Relaxed crystal structures

MgW2N4 (Pnnm), relaxed in r2SCAN:
{"group": "Pnnm", "cell": {"a": 10.724, "b": 5.048, "c": 2.901}, "sites": [["Mg", "2a", 0, 0, 0], ["W", "4g", 0.235, 0.633, 0], ["N", "4g", 0.146, 0.2957, 0], ["N", "4g", 0.3718, 0.3269, 0]]}

HfW2N4 (Pnnm), relaxed in r2SCAN:
{"group": "Pnnm", "cell": {"a": 10.727, "b": 4.973, "c": 2.964}, "sites": [["Hf", "2a", 0, 0, 0], ["W", "4g", 0.2441, 0.6517, 0], ["N", "4g", 0.1374, 0.3118, 0], ["N", "4g", 0.3745, 0.3255, 0]]}

Re2Pt2N (P63/mmc), relaxed in r2SCAN:
{"group": "P6_3/mmc", "cell": {"a": 2.795, "c": 19.166}, "sites": [["Re", "4e", 0, 0, 0.1758], ["Pt", "4f", "1/3", "2/3", 0.0614], ["N", "2c", "1/3", "2/3", 0.25]]}

MgW2N4 (R-3m), relaxed in r2SCAN:
{"group": "R-3m", "cell": {"a": 2.913, "c": 27.452}, "sites": [["Mg", "3a", 0, 0, 0], ["W", "6c", 0, 0, 0.2375], ["N", "6c", 0, 0, 0.3822], ["N", "6c", 0, 0, 0.4745]]}

HfW4N8 (P2/m), relaxed in r2SCAN:
{"group": "P2/m", "cell": {"a": 4.995, "b": 2.951, "c": 9.382, "beta": 100.83}, "sites": [["Hf", "1a", 0, 0, 0], ["N", "2m", 0.3746, 0, 0.1564], ["N", "2n", 0.8801, 0.5, 0.1474], ["W", "2m", 0.756, 0, 0.286], ["W", "2n", 0.2623, 0.5, 0.2913], ["N", "2m", 0.4732, 0, 0.4245], ["N", "2n", 0.9728, 0.5, 0.4236]]}

TaW3N6 (Pmn21), relaxed in r2SCAN:
{"group": "Pmn2_1", "cell": {"a": 2.887, "b": 14.568, "c": 5.007}, "sites": [["Ta", "2a", 0, 0.1836, 0], ["W", "2a", 0, 0.0041, 0.3713], ["W", "2a", 0, 0.3635, 0.6308], ["W", "2a", 0, 0.6331, 0.6347], ["N", "2a", 0, 0.0848, 0.7081], ["N", "2a", 0, 0.9087, 0.6928], ["N", "2a", 0, 0.2801, 0.3008], ["N", "2a", 0, 0.7244, 0.3058], ["N", "2a", 0, 0.4526, 0.3023], ["N", "2a", 0, 0.5493, 0.299]]}

W3MoN6 (P21), relaxed in r2SCAN:
{"group": "P2_1", "cell": {"a": 2.89, "b": 5.011, "c": 14.503, "beta": 91.74}, "sites": [["W", "2a", 0.2287, 0, 0.3663], ["W", "2a", 0.2519, 0.2692, 0.9945], ["W", "2a", 0.2678, 0.0053, 0.6373], ["Mo", "2a", 0.2371, 0.6381, 0.8165], ["N", "2a", 0.2231, 0.3292, 0.2751], ["N", "2a", 0.2321, 0.9273, 0.917], ["N", "2a", 0.2455, 0.3365, 0.4502], ["N", "2a", 0.254, 0.9535, 0.0921], ["N", "2a", 0.258, 0.334, 0.5473], ["N", "2a", 0.2855, 0.337, 0.7191]]}

Cr2V4N7 (P-6m2), relaxed in r2SCAN:
{"group": "P-6m2", "cell": {"a": 2.721, "c": 16.78}, "sites": [["V", "2g", 0, 0, 0.0785], ["V", "2g", 0, 0, 0.2355], ["Cr", "2g", 0, 0, 0.3903], ["N", "1c", "1/3", "2/3", 0], ["N", "2h", "1/3", "2/3", 0.1569], ["N", "2h", "1/3", "2/3", 0.3127], ["N", "2h", "1/3", "2/3", 0.4601]]}

V3Re4N6 (P-6m2), relaxed in r2SCAN:
{"group": "P-6m2", "cell": {"a": 2.807, "c": 18.736}, "sites": [["V", "1a", 0, 0, 0], ["N", "2h", "1/3", "2/3", 0.0688], ["Re", "2g", 0, 0, 0.1456], ["Re", "2h", "1/3", "2/3", 0.2566], ["N", "2g", 0, 0, 0.3312], ["V", "2h", "1/3", "2/3", 0.4004], ["N", "2g", 0, 0, 0.4639]]}

V3Re4N6 (P-6m2), relaxed in PBEsol:
{"group": "P-6m2", "cell": {"a": 2.792, "c": 18.682}, "sites": [["V", "1a", 0, 0, 0], ["N", "2h", "1/3", "2/3", 0.0687], ["Re", "2g", 0, 0, 0.1451], ["Re", "2h", "1/3", "2/3", 0.2566], ["N", "2g", 0, 0, 0.3315], ["V", "2h", "1/3", "2/3", 0.4001], ["N", "2g", 0, 0, 0.4639]]}

VMoReN3 (R-3m), relaxed in r2SCAN:
{"group": "R-3m", "cell": {"a": 2.829, "c": 50.465}, "sites": [["Re", "6c", 0, 0, 0.313], ["V", "6c", 0, 0, 0.2592], ["Mo", "6c", 0, 0, 0.2054], ["N", "6c", 0, 0, 0.3821], ["N", "6c", 0, 0, 0.4332], ["N", "6c", 0, 0, 0.4866]]}

V3Mo2Re4N8 (P-6m2), relaxed in r2SCAN:
{"group": "P-6m2", "cell": {"a": 2.821, "c": 24.36}, "sites": [["V", "1a", 0, 0, 0], ["N", "2h", "1/3", "2/3", 0.0529], ["Re", "2g", 0, 0, 0.1115], ["Re", "2h", "1/3", "2/3", 0.1962], ["N", "2g", 0, 0, 0.2554], ["V", "2h", "1/3", "2/3", 0.3076], ["N", "2g", 0, 0, 0.3614], ["Mo", "2h", "1/3", "2/3", 0.4192], ["N", "2g", 0, 0, 0.4719]]}

V3Mo2Re4N8 (Pmn21), relaxed in r2SCAN:
{"group": "Pmn2_1", "cell": {"a": 2.822, "b": 25.21, "c": 4.884}, "sites": [["Mo", "2a", 0, 0.0024, 0.345], ["Mo", "2a", 0, 0.1073, -0.0241], ["N", "2a", 0, 0.0487, 0.6853], ["N", "2a", 0, 0.9469, 0.6652], ["N", "2a", 0, 0.156, 0.2818], ["N", "2a", 0, 0.8458, 0.2762], ["V", "2a", 0, 0.2009, 0.5969], ["V", "2a", 0, 0.7978, 0.6031], ["N", "2a", 0, 0.255, 0.265], ["N", "2a", 0, 0.7457, 0.2634], ["Re", "2a", 0, 0.3099, 0.5996], ["Re", "2a", 0, 0.6896, 0.5987], ["Re", "2a", 0, 0.3921, 0.2663], ["Re", "2a", 0, 0.6079, 0.2658], ["N", "2a", 0, 0.4492, 0.5992], ["N", "2a", 0, 0.551, 0.5992], ["V", "2a", 0, 0.5, 0.2656]]}

V3Mo2Re4N8 (P31m), relaxed in r2SCAN:
{"group": "P31m", "cell": {"a": 4.874, "c": 25.247}, "sites": [["Mo", "3c", 0.333, 0, 0], ["Mo", "2b", "1/3", "2/3", 0.1082], ["Mo", "1a", 0, 0, 0.895], ["N", "3c", 0.6639, 0, 0.0523], ["N", "3c", 0.6749, 0, 0.9502], ["N", "3c", 0.3313, 0, 0.1614], ["N", "3c", 0.3286, 0, 0.8502], ["V", "3c", 0.6669, 0, 0.208], ["V", "3c", 0.6601, 0, 0.8047], ["N", "3c", 0.334, 0, 0.2608], ["N", "3c", 0.3304, 0, 0.7513], ["Re", "3c", 0.6664, 0, 0.3164], ["Re", "3c", 0.6665, 0, 0.6962], ["Re", "3c", 0.3334, 0, 0.3986], ["Re", "3c", 0.3332, 0, 0.6142], ["N", "3c", 0.6668, 0, 0.4554], ["N", "3c", 0.6665, 0, 0.5572], ["V", "3c", 0.3332, 0, 0.5064]]}

V3Mo2Re4N8 (Pmn21), relaxed in r2SCAN:
{"group": "Pmn2_1", "cell": {"a": 2.81, "b": 25.572, "c": 4.871}, "sites": [["Mo", "2a", 0, 0.996, 0.667], ["Mo", "2a", 0, 0.106, 0.6555], ["N", "2a", 0, 0.0501, 0.3499], ["N", "2a", 0, 0.9489, 0.3202], ["N", "2a", 0, 0.1599, 0.3559], ["N", "2a", 0, 0.8421, 0.3296], ["V", "2a", 0, 0.2077, 0.6691], ["V", "2a", 0, 0.7964, 0.6764], ["N", "2a", 0, 0.2571, 0.3361], ["N", "2a", 0, 0.7418, 0.3387], ["Re", "2a", 0, 0.3129, 0.6707], ["Re", "2a", 0, 0.6878, 0.6719], ["Re", "2a", 0, 0.3935, 0.3376], ["Re", "2a", 0, 0.6064, 0.3383], ["N", "2a", 0, 0.4495, 0.6714], ["N", "2a", 0, 0.5502, 0.6716], ["V", "2a", 0, 0.4999, 0.3382]]}
